Relaxed crystal structures

BiTa3S6 (P6322), relaxed in HSE06:
{"group": "P6_322", "cell": {"a": 5.757, "c": 14.28}, "sites": [["Bi", "2c", "1/3", "2/3", 0.25], ["Ta", "2a", 0, 0, 0], ["Ta", "4f", "1/3", "2/3", 1], ["S", "12i", 0.3334, 0.0056, 0.3905]]}

BiTaNb2S6 (P6322), relaxed in HSE06:
{"group": "P6_322", "cell": {"a": 5.775, "c": 14.177}, "sites": [["Bi", "2c", "1/3", "2/3", 0.25], ["Ta", "2a", 0, 0, 0], ["Nb", "4f", "1/3", "2/3", 1], ["S", "12i", 0.3323, 0.0062, 0.39]]}

BiTa3S6 (P6322), relaxed in r2SCAN:
{"group": "P6_322", "cell": {"a": 5.789, "c": 14.33}, "sites": [["Bi", "2c", "1/3", "2/3", 0.25], ["Ta", "6g", 0.3348, 0, 0], ["S", "12i", 0.3327, -0.0004, 0.3907]]}

Bi2Ta3Nb3S12 (P321), relaxed in HSE06:
{"group": "P321", "cell": {"a": 5.768, "c": 14.226}, "sites": [["Bi", "2d", "1/3", "2/3", 0.2507], ["Ta", "1a", 0, 0, 0], ["Ta", "2d", "1/3", "2/3", 0], ["Nb", "1b", 0, 0, 0.5], ["Nb", "2d", "1/3", "2/3", 0.5001], ["S", "6g", 0.3332, 0.0051, 0.3903], ["S", "6g", 0.9941, 0.6666, 0.1097]]}

BiTa3S6 (P63/mcm), relaxed in r2SCAN:
{"group": "P6_3/mcm", "cell": {"a": 5.782, "c": 14.367}, "sites": [["Bi", "2b", 0, 0, 0], ["Ta", "2a", 0, 0, 0.25], ["Ta", "4c", "1/3", "2/3", 0.25], ["S", "12k", 0.3386, 0, 0.1411]]}

BiTa3Se6 (P63/mcm), relaxed in HSE06:
{"group": "P6_3/mcm", "cell": {"a": 5.994, "c": 14.982}, "sites": [["Bi", "2b", 0, 0, 0], ["Ta", "2a", 0, 0, 0.25], ["Ta", "4c", "1/3", "2/3", 0.25], ["Se", "12k", 0.3398, 0, 0.1392]]}

Bi4Ta9Nb3S24 (P-62m), relaxed in HSE06:
{"group": "P-62m", "cell": {"a": 5.758, "c": 28.563}, "sites": [["Bi", "2e", 0, 0, 0.1245], ["Bi", "2e", 0, 0, 0.3749], ["Nb", "1a", 0, 0, 0], ["Nb", "2c", "1/3", "2/3", 0], ["Ta", "2e", 0, 0, 0.2497], ["Ta", "4h", "1/3", "2/3", 0.2497], ["Ta", "1b", 0, 0, 0.5], ["Ta", "2d", "1/3", "2/3", 0.5], ["S", "6i", 0.3384, 0, 0.0547], ["S", "6i", 0.6612, 0, 0.1949], ["S", "6i", 0.6614, 0, 0.3045], ["S", "6i", 0.3387, 0, 0.4452]]}

BiTa3S6 (R-3c), relaxed in HSE06:
{"group": "R-3c", "cell": {"a": 5.757, "c": 42.832}, "sites": [["Bi", "6b", 0, 0, 0], ["Ta", "6a", 0, 0, 0.25], ["Ta", "12c", 0, 0, 0.0833], ["S", "36f", 0.3389, 0, 0.0468]]}

Bi2Ta3Nb3S12 (P-62m), relaxed in HSE06:
{"group": "P-62m", "cell": {"a": 5.765, "c": 14.258}, "sites": [["Bi", "2e", 0, 0, 0.2493], ["Nb", "1a", 0, 0, 0], ["Nb", "2c", "1/3", "2/3", 0], ["Ta", "1b", 0, 0, 0.5], ["Ta", "2d", "1/3", "2/3", 0.5], ["S", "6i", 0.3382, 0, 0.1094], ["S", "6i", 0.6615, 0, 0.3905]]}

BiTa3S6 (P-62m), relaxed in r2SCAN:
{"group": "P-62m", "cell": {"a": 5.769, "c": 7.258}, "sites": [["Bi", "1b", 0, 0, 0.5], ["Ta", "1a", 0, 0, 0], ["Ta", "2c", "1/3", "2/3", 0], ["S", "6i", 0.3374, 0, 0.216]]}

Bi2Ta3V3S12 (Amm2), relaxed in HSE06:
{"group": "Amm2", "cell": {"a": 14.071, "b": 9.996, "c": 5.81}, "sites": [["Bi", "4c", 0.2536, 0, 0], ["Ta", "2a", 0, 0, 0.0082], ["Ta", "4d", 0, 0.167, 0.5076], ["V", "2b", 0.5, 0, 0.0302], ["V", "4e", 0.5, 0.1649, 0.5086], ["S", "4c", 0.1105, 0, 0.6696], ["S", "4c", 0.3941, 0, 0.351], ["S", "8f", 0.1107, 0.1692, 0.1769], ["S", "8f", 0.3975, 0.1656, 0.8459]]}
